Relaxed structures: In0.125Ga0.875Sb/In0.1875Al0.8125As0.6875Sb0.3125 on GaSb(001)

Each layer is strained to the substrate's lattice, and an alloy is one quasirandom cell.

A superlattice of the two layers (Al20As18Ga20In8Sb30), relaxed in r2SCAN:
96
Lattice="8.6394 0 0 0 8.6394 0 0 0 35.6418" pbc="T T T"
Ga 0.057 4.338 0.749
In 0.028 8.636 0.687
Ga 4.295 8.638 0.698
Ga 4.273 4.327 0.777
Sb 6.491 4.399 2.223
Sb 6.394 8.555 2.273
Sb 2.246 0.015 2.374
Sb 2.159 4.317 2.367
Ga 2.181 2.168 3.915
In 6.477 2.172 3.876
Ga 2.177 6.483 3.895
Ga 6.463 6.461 3.866
Sb 4.326 6.473 5.444
Sb 8.634 6.488 5.417
Sb 0.084 2.153 5.51
Sb 4.251 2.163 5.53
Ga 0.014 4.34 6.999
Ga 4.31 4.337 7.002
Ga 0.012 8.619 7.01
Ga 4.311 8.619 7.018
Sb 2.174 4.335 8.541
Sb 6.468 4.322 8.522
Sb 6.484 8.637 8.544
Sb 2.159 8.624 8.564
Ga 2.175 2.173 10.08
Ga 6.465 2.17 10.076
Ga 2.176 6.467 10.084
Ga 6.463 6.47 10.076
Sb 8.637 2.236 11.587
Sb 0.007 6.404 11.567
Sb 4.31 6.493 11.636
Sb 4.322 2.143 11.652
Ga 0.005 4.334 13.187
Ga 4.318 4.329 13.153
In 0.02 8.627 13.229
Ga 4.298 8.625 13.225
Sb 2.183 4.323 14.715
Sb 6.461 4.395 14.691
Sb 6.389 8.549 14.819
Sb 2.246 0.003 14.897
Ga 2.2 2.232 16.341
Ga 2.193 6.414 16.341
In 6.443 2.192 16.392
Ga 6.436 6.434 16.377
Sb 0.011 6.357 17.849
Sb 0.112 2.28 17.931
Sb 4.206 2.195 18.04
Sb 4.293 6.437 17.959
In 0.113 8.618 19.468
Al 4.186 8.62 19.497
Al 0.028 4.335 19.595
Al 4.293 4.333 19.596
As 6.463 4.311 20.909
Sb 6.397 0.013 20.975
As 2.177 4.335 20.96
As 2.246 8.626 21.026
Al 2.199 2.174 22.297
Al 6.454 6.36 22.33
Al 2.193 6.467 22.3
Al 6.447 2.286 22.379
As 0.009 6.384 23.542
As 0.031 2.257 23.578
As 4.291 2.169 23.729
As 4.317 6.467 23.659
Al 0.093 4.339 24.942
Al 4.222 4.357 24.991
In 8.622 8.624 24.998
Al 4.323 8.592 25.053
As 2.144 4.441 26.325
Sb 6.486 4.331 26.419
As 2.234 8.523 26.418
As 6.397 8.603 26.497
In 2.189 2.196 27.749
Al 6.445 2.059 27.841
Al 2.09 6.445 27.815
Al 6.555 6.55 27.936
As 0.038 6.394 29.273
Sb 8.58 2.237 29.364
Sb 4.283 6.482 29.376
Sb 4.37 2.16 29.472
In 0.106 8.529 30.85
Al 8.638 4.44 30.86
Al 4.329 4.353 30.962
Al 4.195 8.615 30.957
As 2.155 4.345 32.235
As 6.49 4.371 32.269
As 2.224 8.633 32.434
Sb 6.418 8.62 32.41
Al 2.168 2.229 33.636
Al 2.189 6.428 33.646
Al 6.483 2.319 33.705
Al 6.461 6.346 33.77
As 0.047 6.358 34.938
As 4.305 2.217 35.012
As 0.026 2.295 34.95
As 4.279 6.433 35.037
